Tetragonal LuAgF4 from first principles

LuAgF4 was modelled from LaAgF4 (P4/mmm; itself a constructed crystal) by replacing La by Lu.

How was it computed?
VASP relaxed the cell in HSE06, with PBE PAW potentials (F, Ag, Lu), a 520 eV cutoff, Gaussian smearing of 0.02 eV, 25% exact exchange screened at 0.2 1/Å, and energies, forces and stresses corrected to twice the k-points along each axis by r2SCAN's change. A copy was also relaxed with r2SCAN (VASP) and the machine-learned potential PET-MAD-S 1.6.

Computing times, on virtual CPUs of a shared AMD EPYC server
Method | k-points | One run
HSE06 (VASP) | 4×4×3 | not given
r2SCAN (VASP) | 6×6×4 | not given
SCAN (GPAW) | 6×6×4 | 4.5 min on 2 CPUs
TASK (VASP) | 6×6×4 | not given
PBE0-1/3 (VASP) | 3×3×2 | not given
HSE06+BSE (VASP) | 6×6×4 | not given
PET-MAD-S 1.6 | n/a | under 1 s on 1 CPU
One run is the wall time to compute the 6-atom cell from scratch, at fixed geometry with those k-points, plus any analysis of its bands, orbitals and charges, which differs between methods. Semilocal runs correct the energies, forces and stresses of HSE06 (VASP) for a coarse k-mesh, and a single run's time leaves them out. The time of a method with +BSE in its name includes its semilocal bands and screening, but not the run whose gap it borrows.

A machine-learned potential finds that this structure, once disturbed, distorts and gains at least 11 meV per atom. Optical values are for the mean permittivity over polarisations, from direct transitions, broadened by 0.1 eV or more, and lack excitons, local fields and phonons. They have a k-mesh of their own (16×16×10), which can leave them a few per cent off. For HSE06 they come from its own bands, often on a coarser mesh. The onset of absorption is not the band gap. In tests on known crystals, it was typically 23% too low in PBEsol and 8% too low in r2SCAN, but 9% too high with the hybrid HSE06. The HSE06 k-mesh is coarse, which can put its gap about 0.05 eV off.

Where are the atoms?
The crystal is tetragonal (P4/mmm). Its primitive cell in POSCAR format:
LuAgF4
1.0
3.7869 0 0
0 3.7869 0
0 0 5.9376
F Ag Lu
4 1 1
Direct
0 0.5 0.2907
0 0.5 0.7093
0.5 0 0.2907
0.5 0 0.7093
0 0 0
0.5 0.5 0.5

What is known of its stability?
At 0 K, PBEsol in the program VASP finds no imaginary vibration at the zone centre, though PET-MAD-S 1.6 finds a vibration that is very soft or unstable.

What does the calculation predict?
Property | HSE06 | r2SCAN | PET-MAD-S 1.6
Band gap (eV) | 4.60 | 2.94 | n/a
Formation energy (eV/atom) | −3.191 | −3.298 | −3.319
Volume per atom (Å³) | 14.19 | 13.80 | 13.65
Onset of strong absorption (10 per μm), in eV | 7.55 | 6.39 | n/a

In HSE06 the gap is indirect; the valence edge is mainly Ag d; the conduction edge is mainly Ag s. PBE0-1/3 typically makes a semiconductor's gap 1.1 eV too wide. The hybrid PBE0-1/3 in the program VASP disagrees on the band gap, giving 6.29 eV. Excitons were added by the Bethe-Salpeter equation (HSE06+BSE, in VASP), on r2SCAN bands moved rigidly to the gap of HSE06. The equation's k-mesh and limited bands can put its refractive index 5% off, or 10% near the absorption edge. HSE06's gap is often 1 to 3 eV too narrow in a wide-gap crystal, and about 1 eV in a thin film, which puts the excitons too low by as much, and an index up to 15% too high. In HSE06+BSE, the mean refractive index at 589 nm is 1.66.